Relaxed structures from a DFT study of SiCl4 adsorbed on θ-TaN(0001), with a full layer of NH in the places of the next N

They can include metastable forms and reference structures, such as a clean host or a free molecule. Learned potentials proposed many of the starting structures, and made any amorphous part.

A slab (Cl4H12N48SiTa48), relaxed in r2SCAN+rVV10 with the first 36 atoms held:
113
Lattice="10.1499 0 0 -5.0749 8.79 0 0 0 32" pbc="T T F"
Ta 0 0 5
Ta 5.075 0 5
Ta 2.537 1.465 5
Ta 7.612 1.465 5
Ta 0 2.93 5
Ta 5.075 2.93 5
Ta -2.537 4.395 5
Ta 2.537 4.395 5
Ta 0 5.86 5
Ta 5.075 5.86 5
Ta -2.537 7.325 5
Ta 2.537 7.325 5
N 3.383 0 6.44
N 8.458 0 6.44
N 0.846 1.465 6.44
N 5.921 1.465 6.44
N -1.692 2.93 6.44
N 3.383 2.93 6.44
N 0.846 4.395 6.44
N 5.921 4.395 6.44
N -1.692 5.86 6.44
N 3.383 5.86 6.44
N -4.229 7.325 6.44
N 0.846 7.325 6.44
Ta 0 0 7.88
Ta 5.075 0 7.88
Ta 2.537 1.465 7.88
Ta 7.612 1.465 7.88
Ta 0 2.93 7.88
Ta 5.075 2.93 7.88
Ta -2.537 4.395 7.88
Ta 2.537 4.395 7.88
Ta 0 5.86 7.88
Ta 5.075 5.86 7.88
Ta -2.537 7.325 7.88
Ta 2.537 7.325 7.88
N 3.383 -0.001 9.313
N 8.458 -0.001 9.313
N 0.845 1.464 9.313
N 5.92 1.465 9.313
N -1.692 2.929 9.313
N 3.383 2.929 9.313
N 0.845 4.394 9.313
N 5.92 4.395 9.313
N -1.692 5.86 9.313
N 3.383 5.859 9.313
N -4.229 7.324 9.313
N 0.845 7.324 9.313
Ta 2.537 1.464 10.77
Ta 7.611 1.464 10.77
Ta -0.001 2.928 10.77
Ta 5.074 2.929 10.77
Ta 2.537 4.394 10.77
Ta 7.611 4.394 10.77
Ta -0.001 5.859 10.77
Ta 5.074 5.858 10.77
Ta -2.539 7.323 10.77
Ta 2.537 7.324 10.77
Ta -0.001 8.789 10.77
Ta 5.074 8.788 10.77
N 8.457 -0.001 12.175
N 0.845 1.464 12.175
N 5.92 1.464 12.175
N -1.692 2.929 12.175
N 3.383 2.929 12.176
N 0.846 4.394 12.175
N 5.92 4.394 12.176
N -1.692 5.859 12.175
N 3.382 5.859 12.176
N 0.845 7.324 12.175
N 5.92 7.324 12.175
N -1.692 8.789 12.175
Ta 2.536 1.462 13.637
Ta 7.612 1.464 13.637
Ta -0.001 2.927 13.637
Ta 5.074 2.929 13.64
Ta 2.537 4.393 13.639
Ta 7.612 4.393 13.637
Ta -0.001 5.859 13.637
Ta 5.073 5.858 13.639
Ta -2.538 7.322 13.637
Ta 2.536 7.324 13.637
Ta -0.002 8.788 13.637
Ta 5.073 8.788 13.638
N 3.384 0.001 14.871
N 8.458 0.001 14.872
N 0.846 1.466 14.872
N 5.922 1.464 14.87
N -1.691 2.931 14.872
N 3.382 2.928 14.871
N 0.843 4.396 14.869
N 5.924 4.396 14.871
N -1.691 5.861 14.871
N 3.382 5.862 14.871
N -4.227 7.328 14.87
N 0.846 7.326 14.871
H 3.388 0.008 15.883
H 8.461 0.004 15.884
H 0.852 1.473 15.884
H 5.928 1.461 15.881
H -1.69 2.938 15.884
H 3.378 2.92 15.882
H 0.839 4.405 15.88
H 5.941 4.403 15.883
H -1.689 5.866 15.883
H 3.376 5.882 15.882
H -4.216 7.338 15.881
H 0.851 7.33 15.883
Cl 5.202 2.802 18.239
Cl 2.273 4.325 18.241
Cl 5.056 6.102 18.243
Si 4.177 4.409 18.917
Cl 4.178 4.408 20.939

A slab (Cl4H12N48SiTa48), relaxed in r2SCAN+rVV10 with the first 36 atoms held:
113
Lattice="10.1499 0 0 -5.0749 8.79 0 0 0 32" pbc="T T F"
Ta 0 0 5
Ta 5.075 0 5
Ta 2.537 1.465 5
Ta 7.612 1.465 5
Ta 0 2.93 5
Ta 5.075 2.93 5
Ta -2.537 4.395 5
Ta 2.537 4.395 5
Ta 0 5.86 5
Ta 5.075 5.86 5
Ta -2.537 7.325 5
Ta 2.537 7.325 5
N 3.383 0 6.44
N 8.458 0 6.44
N 0.846 1.465 6.44
N 5.921 1.465 6.44
N -1.692 2.93 6.44
N 3.383 2.93 6.44
N 0.846 4.395 6.44
N 5.921 4.395 6.44
N -1.692 5.86 6.44
N 3.383 5.86 6.44
N -4.229 7.325 6.44
N 0.846 7.325 6.44
Ta 0 0 7.88
Ta 5.075 0 7.88
Ta 2.537 1.465 7.88
Ta 7.612 1.465 7.88
Ta 0 2.93 7.88
Ta 5.075 2.93 7.88
Ta -2.537 4.395 7.88
Ta 2.537 4.395 7.88
Ta 0 5.86 7.88
Ta 5.075 5.86 7.88
Ta -2.537 7.325 7.88
Ta 2.537 7.325 7.88
N 3.383 -0.001 9.313
N 8.458 0 9.313
N 0.845 1.464 9.313
N 5.92 1.464 9.313
N -1.692 2.93 9.313
N 3.383 2.929 9.313
N 0.846 4.394 9.313
N 5.92 4.395 9.313
N -1.692 5.86 9.313
N 3.383 5.859 9.313
N -4.229 7.324 9.313
N 0.846 7.325 9.313
Ta 2.536 1.463 10.77
Ta 7.611 1.464 10.77
Ta -0.001 2.929 10.77
Ta 5.074 2.929 10.77
Ta 2.537 4.393 10.77
Ta 7.612 4.394 10.77
Ta 0 5.859 10.77
Ta 5.074 5.859 10.771
Ta -2.538 7.323 10.77
Ta 2.537 7.324 10.77
Ta -0.001 8.789 10.77
Ta 5.074 8.788 10.77
N 8.457 0 12.175
N 0.845 1.464 12.175
N 5.92 1.464 12.175
N -1.692 2.93 12.175
N 3.382 2.928 12.175
N 0.846 4.394 12.175
N 5.92 4.394 12.176
N -1.691 5.859 12.174
N 3.383 5.859 12.176
N 0.846 7.325 12.175
N 5.92 7.324 12.176
N -1.692 8.789 12.175
Ta 2.535 1.461 13.637
Ta 7.61 1.466 13.637
Ta -0.001 2.928 13.64
Ta 5.073 2.928 13.637
Ta -2.538 4.395 13.637
Ta 2.538 4.392 13.638
Ta 0.002 5.858 13.636
Ta 5.074 5.858 13.642
Ta -2.538 7.322 13.636
Ta 2.537 7.324 13.637
Ta -0.001 8.788 13.639
Ta 5.073 8.788 13.638
N 3.384 0 14.872
N 8.456 0.004 14.869
N 0.846 1.465 14.873
N 5.921 1.466 14.872
N -1.692 2.932 14.873
N 3.383 2.927 14.869
N 0.847 4.396 14.873
N 5.923 4.393 14.871
N -1.687 5.862 14.868
N 3.381 5.862 14.871
N -4.226 7.328 14.87
N 0.847 7.326 14.872
H 3.385 0.003 15.884
H 8.449 0.015 15.879
H 0.85 1.468 15.885
H 5.924 1.474 15.884
H -1.691 2.938 15.885
H 3.384 2.922 15.88
H 0.852 4.404 15.885
H 5.935 4.379 15.882
H -1.672 5.873 15.878
H 3.364 5.87 15.882
H 0.853 7.331 15.884
H -4.209 7.353 15.881
Cl 4.055 4.338 18.222
Cl -3.105 5.742 18.226
Cl 4.336 7.632 18.229
Si 5.144 5.903 18.9
Cl 5.147 5.9 20.921

A slab (Cl4H12N48SiTa48), relaxed in r2SCAN+rVV10 with the first 36 atoms held:
113
Lattice="10.1499 0 0 -5.0749 8.79 0 0 0 32" pbc="T T F"
Ta 0 0 5
Ta 5.075 0 5
Ta 2.537 1.465 5
Ta 7.612 1.465 5
Ta 0 2.93 5
Ta 5.075 2.93 5
Ta -2.537 4.395 5
Ta 2.537 4.395 5
Ta 0 5.86 5
Ta 5.075 5.86 5
Ta -2.537 7.325 5
Ta 2.537 7.325 5
N 3.383 0 6.44
N 8.458 0 6.44
N 0.846 1.465 6.44
N 5.921 1.465 6.44
N -1.692 2.93 6.44
N 3.383 2.93 6.44
N 0.846 4.395 6.44
N 5.921 4.395 6.44
N -1.692 5.86 6.44
N 3.383 5.86 6.44
N -4.229 7.325 6.44
N 0.846 7.325 6.44
Ta 0 0 7.88
Ta 5.075 0 7.88
Ta 2.537 1.465 7.88
Ta 7.612 1.465 7.88
Ta 0 2.93 7.88
Ta 5.075 2.93 7.88
Ta -2.537 4.395 7.88
Ta 2.537 4.395 7.88
Ta 0 5.86 7.88
Ta 5.075 5.86 7.88
Ta -2.537 7.325 7.88
Ta 2.537 7.325 7.88
N 3.383 -0.001 9.313
N 8.458 -0.001 9.313
N 0.845 1.464 9.313
N 5.92 1.464 9.313
N -1.692 2.929 9.313
N 3.383 2.929 9.313
N 0.845 4.395 9.313
N 5.92 4.394 9.313
N -1.692 5.86 9.313
N 3.383 5.86 9.313
N -4.229 7.324 9.313
N 0.846 7.324 9.313
Ta 2.536 1.464 10.77
Ta 7.611 1.464 10.77
Ta -0.001 2.929 10.77
Ta 5.074 2.928 10.77
Ta 2.537 4.394 10.77
Ta 7.611 4.394 10.77
Ta -0.001 5.859 10.77
Ta 5.074 5.859 10.77
Ta -2.538 7.324 10.77
Ta 2.537 7.324 10.77
Ta -0.001 8.789 10.77
Ta 5.074 8.789 10.77
N 0.845 1.464 12.175
N 5.92 1.464 12.175
N 3.383 2.929 12.175
N 8.457 2.929 12.175
N 0.845 4.394 12.175
N 5.92 4.394 12.175
N -1.692 5.859 12.175
N 3.382 5.859 12.175
N 0.845 7.324 12.175
N 5.92 7.324 12.175
N -1.692 8.789 12.175
N 3.383 8.789 12.175
Ta 2.536 1.463 13.639
Ta 7.611 1.463 13.639
Ta -0.001 2.928 13.636
Ta 5.074 2.928 13.639
Ta 2.536 4.393 13.639
Ta 7.611 4.392 13.638
Ta 0 5.858 13.638
Ta 5.074 5.858 13.636
Ta -2.539 7.324 13.638
Ta 2.536 7.323 13.639
Ta -0.001 8.788 13.636
Ta 5.074 8.788 13.639
N 3.385 0.002 14.87
N 8.459 0.001 14.873
N 0.846 1.466 14.872
N 5.921 1.466 14.872
N -1.69 2.93 14.87
N 3.384 2.931 14.873
N 0.846 4.394 14.87
N 5.919 4.397 14.87
N -1.692 5.861 14.869
N 3.384 5.861 14.872
N 0.846 7.328 14.87
N 5.919 7.325 14.87
H 3.398 0.006 15.882
H 8.462 0.006 15.885
H 0.847 1.476 15.884
H 5.922 1.467 15.884
H -1.677 2.938 15.882
H 3.387 2.937 15.885
H 0.844 4.393 15.882
H 5.919 4.412 15.881
H -1.686 5.867 15.88
H 3.392 5.867 15.884
H 0.844 7.341 15.882
H 5.919 7.321 15.881
Cl 7.476 4.222 18.249
Cl 0.185 5.874 18.25
Cl -2.675 7.525 18.247
Si -1.722 5.874 18.925
Cl -1.724 5.876 20.946

A slab (Cl4H12N48SiTa48), relaxed in rev-vdW-DF2 with the first 36 atoms held:
113
Lattice="10.1844 0 0 -5.0922 8.8199 0 0 0 32.1088" pbc="T T F"
Ta 0 0 5.017
Ta 5.092 0 5.017
Ta 2.546 1.47 5.017
Ta 7.638 1.47 5.017
Ta 0 2.94 5.017
Ta 5.092 2.94 5.017
Ta -2.546 4.41 5.017
Ta 2.546 4.41 5.017
Ta 0 5.88 5.017
Ta 5.092 5.88 5.017
Ta -2.546 7.35 5.017
Ta 2.546 7.35 5.017
N 3.394 0 6.462
N 8.487 0 6.462
N 0.849 1.47 6.462
N 5.941 1.47 6.462
N -1.698 2.94 6.462
N 3.395 2.94 6.462
N 0.849 4.41 6.462
N 5.941 4.41 6.462
N -1.698 5.88 6.462
N 3.394 5.88 6.462
N -4.243 7.35 6.462
N 0.849 7.35 6.462
Ta 0 0 7.907
Ta 5.092 0 7.907
Ta 2.546 1.47 7.907
Ta 7.638 1.47 7.907
Ta 0 2.94 7.907
Ta 5.092 2.94 7.907
Ta -2.546 4.41 7.907
Ta 2.546 4.41 7.907
Ta 0 5.88 7.907
Ta 5.092 5.88 7.907
Ta -2.546 7.35 7.907
Ta 2.546 7.35 7.907
N 3.395 0 9.345
N 8.487 0 9.345
N 0.848 1.47 9.345
N 5.941 1.47 9.345
N -1.697 2.94 9.345
N 3.395 2.94 9.345
N 0.848 4.41 9.345
N 5.941 4.41 9.345
N -1.697 5.88 9.345
N 3.394 5.88 9.345
N -4.244 7.35 9.345
N 0.848 7.35 9.345
Ta 5.091 -0.001 10.806
Ta 2.545 1.469 10.806
Ta 7.638 1.47 10.807
Ta 0 2.939 10.807
Ta 5.092 2.939 10.806
Ta -2.546 4.409 10.806
Ta 2.546 4.409 10.806
Ta 0 5.879 10.806
Ta 5.091 5.879 10.806
Ta -2.547 7.349 10.806
Ta 2.545 7.349 10.806
Ta 5.091 8.819 10.807
N 3.395 0 12.215
N 8.486 0 12.216
N 0.848 1.47 12.216
N 5.941 1.47 12.216
N -1.697 2.94 12.216
N 3.395 2.94 12.216
N 0.849 4.41 12.216
N 5.941 4.41 12.216
N -1.697 5.88 12.215
N 3.394 5.88 12.216
N -4.244 7.35 12.216
N 0.848 7.35 12.215
Ta 5.091 -0.001 13.682
Ta 2.545 1.468 13.681
Ta 7.638 1.47 13.683
Ta 0 2.938 13.683
Ta 5.092 2.94 13.683
Ta -2.546 4.409 13.681
Ta 2.546 4.408 13.683
Ta -0.001 5.879 13.681
Ta 5.091 5.879 13.683
Ta -2.546 7.349 13.681
Ta 2.545 7.35 13.681
Ta 5.091 8.819 13.683
N 3.396 0.001 14.922
N 8.487 0.001 14.924
N 0.85 1.471 14.924
N 5.942 1.47 14.922
N -1.697 2.942 14.924
N 3.396 2.939 14.92
N 0.847 4.412 14.921
N 5.944 4.413 14.92
N -1.697 5.882 14.922
N 3.393 5.882 14.92
N -4.241 7.352 14.921
N 0.849 7.351 14.922
H 3.399 0.006 15.944
H 8.486 0.006 15.945
H 0.854 1.474 15.945
H 5.938 1.467 15.943
H -1.693 2.95 15.945
H 3.392 2.93 15.941
H 0.846 4.427 15.942
H 5.962 4.419 15.94
H -1.694 5.886 15.944
H 3.387 5.901 15.94
H -4.228 7.355 15.942
H 0.852 7.356 15.944
Cl 2.369 4.051 18.349
Cl 5.54 3.05 18.361
Cl 4.821 6.298 18.358
Si 4.241 4.467 19.038
Cl 4.233 4.467 21.074

A slab (Cl4H12N48SiTa48), relaxed in vdW-DF2 with the first 36 atoms held:
113
Lattice="10.427 0 0 -5.2135 9.03 0 0 0 32.8736" pbc="T T F"
Ta 0 0 5.137
Ta 5.214 0 5.137
Ta 2.606 1.505 5.137
Ta 7.82 1.505 5.137
Ta 0 3.01 5.137
Ta 5.214 3.01 5.137
Ta -2.606 4.515 5.137
Ta 2.606 4.515 5.137
Ta 0 6.02 5.137
Ta 5.213 6.02 5.137
Ta -2.606 7.525 5.137
Ta 2.606 7.525 5.137
N 3.475 0 6.616
N 8.689 0 6.616
N 0.869 1.505 6.616
N 6.083 1.505 6.616
N -1.738 3.01 6.616
N 3.475 3.01 6.616
N 0.869 4.515 6.616
N 6.083 4.515 6.616
N -1.738 6.02 6.616
N 3.475 6.02 6.616
N -4.345 7.525 6.616
N 0.869 7.525 6.616
Ta 0 0 8.095
Ta 5.214 0 8.095
Ta 2.606 1.505 8.095
Ta 7.82 1.505 8.095
Ta 0 3.01 8.095
Ta 5.214 3.01 8.095
Ta -2.606 4.515 8.095
Ta 2.606 4.515 8.095
Ta 0 6.02 8.095
Ta 5.213 6.02 8.095
Ta -2.606 7.525 8.095
Ta 2.606 7.525 8.095
N 3.475 -0.001 9.566
N 8.689 0 9.566
N 0.868 1.504 9.566
N 6.082 1.505 9.566
N -1.738 3.009 9.566
N 3.475 3.009 9.566
N 0.868 4.514 9.566
N 6.082 4.515 9.566
N -1.738 6.019 9.566
N 3.475 6.019 9.566
N -4.345 7.525 9.566
N 0.868 7.525 9.566
Ta 5.213 -0.001 11.065
Ta 2.606 1.504 11.065
Ta 7.819 1.504 11.065
Ta -0.001 3.009 11.065
Ta 5.213 3.009 11.065
Ta 2.606 4.514 11.065
Ta 7.819 4.514 11.065
Ta -0.001 6.019 11.065
Ta 5.212 6.019 11.065
Ta -2.608 7.524 11.065
Ta 2.606 7.524 11.065
Ta 5.212 9.029 11.065
N 8.688 0 12.507
N 0.868 1.504 12.507
N 6.082 1.505 12.507
N -1.738 3.009 12.507
N 3.475 3.009 12.507
N 0.868 4.514 12.506
N 6.082 4.515 12.507
N -1.738 6.019 12.506
N 3.474 6.019 12.506
N 0.868 7.525 12.506
N 6.081 7.524 12.507
N -1.739 9.029 12.506
Ta 2.605 1.503 14.009
Ta 7.819 1.505 14.011
Ta -0.001 3.008 14.011
Ta 5.212 3.009 14.011
Ta 2.606 4.513 14.01
Ta 7.82 4.514 14.009
Ta -0.001 6.019 14.01
Ta 5.211 6.018 14.011
Ta -2.608 7.523 14.01
Ta 2.605 7.525 14.009
Ta -0.002 9.029 14.01
Ta 5.211 9.028 14.012
N 3.476 0.001 15.26
N 8.688 0 15.262
N 0.869 1.505 15.262
N 6.082 1.504 15.26
N -1.738 3.011 15.262
N 3.475 3.008 15.258
N 0.867 4.516 15.259
N 6.085 4.517 15.258
N -1.738 6.021 15.26
N 3.472 6.022 15.257
N -4.344 7.526 15.261
N 0.869 7.526 15.26
H 3.477 0.004 16.278
H 8.687 0.003 16.279
H 0.873 1.507 16.279
H 6.08 1.501 16.277
H -1.736 3.017 16.279
H 3.468 2.995 16.273
H 0.867 4.527 16.276
H 6.102 4.519 16.274
H -1.736 6.023 16.278
H 3.466 6.042 16.272
H -4.334 7.527 16.277
H 0.871 7.529 16.277
Cl 5.543 3.056 18.715
Cl 2.367 4.156 18.726
Cl 4.909 6.359 18.727
Si 4.274 4.522 19.413
Cl 4.277 4.516 21.471
